Relaxed surfaces of AgMg2AlS4 (Pmn21)

Miller indices refer to the conventional cell with roughly a = 8.1 Å, b = 6.8 Å, c = 6.5 Å. A slab's termination, or an adsorbate's site, needn't be the most stable one. Unless it was free, the lattice is the bulk crystal's, which may come from another functional.

A (110) slab (4 Ag, 4 Al, 8 Mg and 16 S atoms), relaxed in r2SCAN:
32
Lattice="6.4741 0 0 0 10.5183 0 0 0 23.8465" pbc="T T F"
S 0.645 2.561 7.207
S 4.077 10.297 7.655
Ag 2.967 1.983 7.761
Mg 6.284 0.529 8.071
S 0.763 5.997 8.479
Al 0.081 3.895 8.881
Mg 3.086 5.939 8.919
S 4.26 3.873 8.998
S 1.041 9.655 9.607
Al 3.305 9.754 9.653
Mg 0.039 7.527 10.228
S 4.065 7.68 10.212
S 0.839 3.151 10.912
Mg 3.292 2.928 11.045
S 3.954 0.603 11.355
Ag 0.043 0.738 11.364
Ag 3.28 6.694 12.482
S 0.716 6.829 12.492
Mg 0.055 4.504 12.801
S 4.076 4.281 12.934
S 0.828 10.271 13.634
Mg 3.276 10.423 13.618
Al 0.068 8.197 14.193
S 4.278 8.296 14.24
S 1.023 3.559 14.848
Mg 6.324 1.493 14.927
Al 3.318 3.537 14.966
S 4 1.435 15.367
Mg 3.047 6.903 15.776
Ag 6.204 5.449 16.086
S 0.84 7.654 16.192
S 3.882 4.871 16.64

A (230) slab (12 Ag, 12 Al, 24 Mg and 48 S atoms), relaxed in r2SCAN:
96
Lattice="6.4741 0 0 0 27.6978 0 0 0 26.2912" pbc="T T F"
S 4.067 7.37 7.154
S 4.19 0.663 7.326
S 0.704 2.886 7.269
S 0.645 10.2 7.26
Ag 2.975 9.535 7.696
Mg 3.029 2.682 7.814
Mg 6.244 8.076 7.776
Al 6.266 1.003 7.881
S 3.787 24.692 8.897
S 1.021 6.385 8.979
Al 3.282 6.483 9.012
S 4.035 4.317 9.193
Al 0.089 11.203 9.159
S 0.776 13.338 9.192
S 4.085 17.777 9.221
Mg 3.322 26.946 9.207
S 0.8 27.284 9.177
Mg 0.001 4.233 9.263
S 4.263 11.163 9.253
S 0.709 20.551 9.352
Mg 3.102 13.215 9.62
Ag 6.041 24.838 9.731
Mg 6.303 18.4 9.766
Ag 3.069 19.971 9.819
S 3.966 7.495 10.919
S 0.842 10.052 10.986
S 1.054 16.726 11.002
Mg 3.341 23.754 11.027
Ag 0.065 7.596 11.113
Mg 3.297 9.85 11.093
Al 3.318 16.842 11.07
Ag 3.232 2.903 11.226
Mg 0.053 14.517 11.207
S 4.081 14.693 11.204
S 4.045 0.474 11.272
Mg 0.03 0.628 11.304
S 0.673 3.005 11.29
Al 0.097 21.479 11.258
S 4.308 21.544 11.417
S 0.901 23.6 11.386
Mg 3.278 6.392 12.994
S 3.954 17.849 13.013
Mg 0.064 11.004 13.116
Ag 0.043 17.918 13.052
S 0.847 20.372 13.114
S 4.069 24.986 13.132
S 1.032 27.053 13.081
Al 3.293 27.085 13.118
Al 0.056 4.129 13.173
S 4.269 4.161 13.211
S 0.832 6.228 13.159
S 4.084 10.842 13.177
Ag 3.28 13.296 13.239
Mg 3.301 20.21 13.175
S 0.717 13.365 13.278
Mg 0.041 24.821 13.297
S 4.138 7.614 14.905
S 1.071 9.67 14.874
S 3.91 0.511 15.001
Mg 3.267 2.888 14.987
S 0.808 3.042 15.019
Al 3.334 9.735 15.034
Ag 6.469 0.613 15.066
S 0.844 16.521 15.087
Mg 3.29 16.697 15.084
Al 0.081 14.372 15.222
Mg 0.06 21.363 15.198
Ag 3.302 23.618 15.178
Mg 0.104 7.46 15.264
S 4.291 14.488 15.29
S 4.079 21.162 15.305
S 0.729 23.719 15.372
Ag 6.306 11.243 16.472
Mg 3.066 12.814 16.526
Ag 2.804 6.376 16.56
Mg 6.339 17.999 16.672
S 3.946 10.662 16.939
S 1.026 20.05 17.038
Mg 3.238 26.981 17.028
S 4.037 3.929 17.114
Mg 0.085 4.268 17.085
S 0.847 13.437 17.07
S 4.013 17.876 17.1
Al 3.326 20.01 17.132
S 0.798 26.897 17.099
Al 0.045 24.731 17.279
S 4.258 24.829 17.312
S 0.55 6.522 17.394
Al 3.029 2.513 18.411
Mg 6.266 0.834 18.477
Mg 3.007 23.137 18.516
Ag 6.212 21.679 18.595
S 3.941 0.63 19.022
S 0.953 2.853 18.966
S 3.882 21.014 19.031
S 0.83 23.844 19.137

A (120) slab (8 Ag, 8 Al, 16 Mg and 32 S atoms), relaxed in r2SCAN:
64
Lattice="6.4741 0 0 0 17.476 0 0 0 27.8379" pbc="T T F"
S 4.074 0.643 7.116
S 0.634 3.438 7.487
Mg 6.281 1.231 7.71
Ag 2.942 2.69 7.84
S 4.006 14.741 8.573
S 1.05 16.899 8.736
Al 3.345 16.85 8.788
Mg 6.219 14.978 9.283
Al 0.068 4.204 9.48
S 4.249 4.173 9.578
S 0.749 6.332 9.764
Mg 3.075 6.157 10.156
S 3.982 10.793 10.24
Ag 3.372 13.256 10.516
S 3.967 0.272 10.836
S 0.768 13.399 10.81
Ag 0.063 0.394 10.944
Mg 6.183 11.241 10.907
Mg 3.291 2.593 11.185
S 0.835 2.861 11.176
Mg 0.007 7.285 11.874
S 4.036 7.508 11.874
S 0.992 9.518 11.954
Al 3.256 9.655 11.984
S 4.289 14.235 12.797
Al 0.069 14.256 12.792
Mg 3.306 16.458 12.798
S 0.844 16.361 12.94
S 4.065 3.433 13.382
Mg 0.053 3.601 13.371
Ag 3.232 5.87 13.715
S 0.671 5.928 13.82
S 3.908 10.448 14.018
Ag 6.469 10.506 14.123
Mg 3.29 12.776 14.467
S 0.828 12.943 14.456
S 4.081 0.015 14.898
S 1.051 2.142 15.04
Al 3.306 2.121 15.046
Mg 0.069 17.395 15.04
Al 0.019 6.721 15.854
S 4.229 6.859 15.884
S 0.799 8.869 15.964
Mg 3.244 9.092 15.964
S 4.072 13.515 16.662
Mg 0.054 13.783 16.653
Mg 2.946 5.136 16.931
Ag 3.3 15.982 16.894
S 4.005 2.978 17.028
S 0.729 16.105 17.002
Ag 0.135 3.121 17.322
S 0.745 5.583 17.598
Mg 6.312 10.22 17.682
S 3.986 10.045 18.074
S 1.012 12.203 18.26
Al 3.305 12.172 18.357
Mg 2.982 1.398 18.555
Al 0.108 17.002 19.05
S 4.287 16.954 19.102
S 0.769 1.636 19.264
Ag 6.179 13.686 19.998
Mg 3.044 15.146 20.128
S 3.871 12.938 20.351
S 0.837 15.734 20.722

A (010) slab (4 Ag, 4 Al, 8 Mg and 16 S atoms), relaxed in r2SCAN:
32
Lattice="6.4741 0 0 0 8.0576 0 0 0 25.6238" pbc="T T F"
S 3.958 1.852 7.063
S 3.958 6.206 7.063
Mg 6.171 1.986 7.792
Mg 6.171 6.072 7.792
S 0.999 0 8.071
Al 3.296 0 8.096
Ag 3.347 4.029 8.219
S 0.745 4.029 8.542
S 3.929 0 10.326
Ag 0.018 0 10.485
Al 0.066 4.029 10.705
S 4.287 4.029 10.716
Mg 3.3 1.991 11.597
Mg 3.3 6.067 11.597
S 0.84 2.16 11.691
S 0.84 5.898 11.691
S 4.077 1.869 13.933
S 4.077 6.189 13.933
Mg 0.063 2.038 14.027
Mg 0.063 6.02 14.027
S 1.05 0 14.908
Al 3.303 0 14.919
Ag 3.255 4.029 15.139
S 0.692 4.029 15.297
S 3.982 0 17.082
Ag 0.11 0 17.405
Al 0.059 4.029 17.527
S 4.236 4.029 17.552
Mg 2.934 2.043 17.832
Mg 2.934 6.015 17.832
S 0.721 2.177 18.561
S 0.721 5.881 18.561
